Crystal record: MgCu2Se2 (P-4m2)

The formula and the starting structure were drawn at random, so another structure may well be more stable.

How was it computed?
Structure relaxed by PBE in the program GPAW. Relaxed separately: the machine-learned potential PET-MAD-S 1.6, rSCAN (VASP) and PBEsol (VASP).

Computing times, on virtual CPUs of a shared server
Method | k-points | One run
PBE (GPAW) | 6×6×5 | 35 s on 2 CPUs
PBEsol (VASP) | 6×6×5 | not given
rSCAN (VASP) | 6×6×5 | not given
PET-MAD-S 1.6 | n/a | under 1 s on 1 CPU
One run is the wall time to compute the 5-atom cell from scratch, at fixed geometry with those k-points, plus any analysis of its bands, orbitals and charges, which differs between methods.

Where are the atoms?
The crystal is tetragonal (P-4m2). Its primitive cell in POSCAR format:
MgCu2Se2
1.0
4.3482 0 0
0 0 -4.3482
0 5.3566 0
Mg Cu Se
1 2 2
Direct
0.5 0.5 0.5
0 0 0.5
0 0 0
0 0.5 0.2354
0.5 0 0.7646

What does the calculation predict?
Band gap (eV): PBE gives 0.00, rSCAN gives 0.12, PBEsol gives 0.00
Formation energy (eV/atom): PBE gives −0.474, PET-MAD-S 1.6 gives −0.589, rSCAN gives −0.576, PBEsol gives −0.453
Volume per atom (Å³): PBE gives 20.26, PET-MAD-S 1.6 gives 19.55, rSCAN gives 19.53, PBEsol gives 19.17
Bulk modulus (GPa): PBE gives 58, PET-MAD-S 1.6 gives 65, PBEsol gives 69
Highest TO phonon at Γ (cm⁻¹): PBE gives 272, PET-MAD-S 1.6 gives 288, PBEsol gives 287

It has no band gap in PBE.

What is known of its stability?
At 0 K, PBE finds no imaginary vibration at the zone centre.